Relaxed point defects in ThO4Y2S5Zn4 (P-4m2)

Each is one defect in a periodic cell, named by the atoms that it adds and removes. Nearby atoms may have rearranged, and its site needn't be the most stable one. Unless it was free, the lattice is the bulk crystal's, which may come from another functional.

One O vacancy (O31S40Th8Y16Zn32), relaxed in r2SCAN:
127
Lattice="7.683 7.683 0 -7.683 7.683 0 0 0 19.2188" pbc="T T T"
Th -3.838 3.837 0.003
Th 3.838 3.837 0.003
Th -3.845 7.688 0.003
Th 0 7.685 0.003
Th 3.845 7.688 0.003
Th 0 11.522 0.003
O -1.884 3.805 1.397
O 1.884 3.805 1.397
O -3.841 5.762 1.446
O 0 5.764 1.442
O 3.841 5.762 1.446
O -5.798 7.72 1.397
O -1.921 7.678 1.403
O 1.921 7.678 1.403
O 5.798 7.72 1.397
O -3.833 9.604 1.436
O 0 9.604 1.441
O 3.833 9.604 1.436
O -1.921 11.529 1.403
O 1.921 11.529 1.403
O 0 13.443 1.442
Y -5.767 5.773 2.562
Y -1.916 5.751 2.562
Y 1.916 5.751 2.562
Y 5.767 5.773 2.562
Y -5.728 9.604 2.62
Y -1.921 9.604 2.563
Y 1.921 9.604 2.563
Y 5.728 9.604 2.62
S 0 0.018 4.163
S -3.837 3.841 4.19
S 0 3.824 4.163
S 3.837 3.841 4.19
S -3.846 7.683 4.19
S 0 7.681 4.192
S 3.846 7.683 4.19
S 0 11.526 4.192
Zn 0 1.921 5.609
Zn 0 5.748 5.602
Zn -3.841 5.762 5.611
Zn 3.841 5.762 5.611
Zn -3.841 9.604 5.613
Zn 0 9.604 5.611
Zn 3.841 9.604 5.613
Zn 0 13.459 5.602
S -1.919 1.921 6.937
S 1.919 1.921 6.937
S -5.764 5.765 6.937
S -1.919 5.76 6.937
S 1.919 5.76 6.937
S 5.764 5.765 6.937
S -1.921 9.604 6.94
S 1.921 9.604 6.94
Zn -1.92 3.842 8.271
Zn 1.92 3.842 8.271
Zn -5.763 7.682 8.271
Zn -1.92 7.68 8.269
Zn 1.92 7.68 8.269
Zn 5.763 7.682 8.271
Zn -1.92 11.527 8.269
Zn 1.92 11.527 8.269
S 0 0.001 9.607
S -3.842 3.842 9.606
S 0 3.841 9.607
S 3.842 3.842 9.606
S -3.841 7.683 9.606
S 0 7.683 9.606
S 3.841 7.683 9.606
S 0 11.525 9.606
Zn 0 1.921 10.943
Zn -3.841 5.762 10.942
Zn 0 5.762 10.942
Zn 3.841 5.762 10.942
Zn -3.841 9.604 10.941
Zn 0 9.604 10.941
Zn 3.841 9.604 10.941
Zn 0 13.446 10.942
S -1.922 1.921 12.274
S 1.922 1.921 12.274
S -5.763 5.763 12.275
S -1.92 5.761 12.275
S 1.92 5.761 12.275
S 5.763 5.763 12.275
S -1.921 9.604 12.273
S 1.921 9.604 12.273
Zn -1.92 3.841 13.601
Zn 1.92 3.841 13.601
Zn -5.763 7.684 13.601
Zn -1.92 7.683 13.599
Zn 1.92 7.683 13.599
Zn 5.763 7.684 13.601
Zn -1.92 11.524 13.599
Zn 1.92 11.524 13.599
S 0 0.004 15.026
S -3.843 3.842 15.023
S 0 3.838 15.026
S 3.843 3.842 15.023
S -3.84 7.683 15.023
S 0 7.683 15.024
S 3.84 7.683 15.023
S 0 11.524 15.024
Y -1.92 1.921 16.659
Y 1.92 1.921 16.659
Y -5.757 5.757 16.655
Y -1.926 5.767 16.655
Y 1.926 5.767 16.655
Y 5.757 5.757 16.655
Y -1.921 9.604 16.657
Y 1.921 9.604 16.657
O 0 1.921 17.845
O -1.922 3.845 17.769
O 1.922 3.845 17.769
O -3.841 5.762 17.821
O 0 5.763 17.814
O 3.841 5.762 17.821
O -5.761 7.679 17.769
O -1.925 7.685 17.779
O 1.925 7.685 17.779
O 5.761 7.679 17.769
O -3.845 9.604 17.815
O 0 9.604 17.816
O 3.845 9.604 17.815
O -1.925 11.522 17.779
O 1.925 11.522 17.779
O 0 13.444 17.814
Th 0 3.855 19.207
Th 0 15.353 19.207
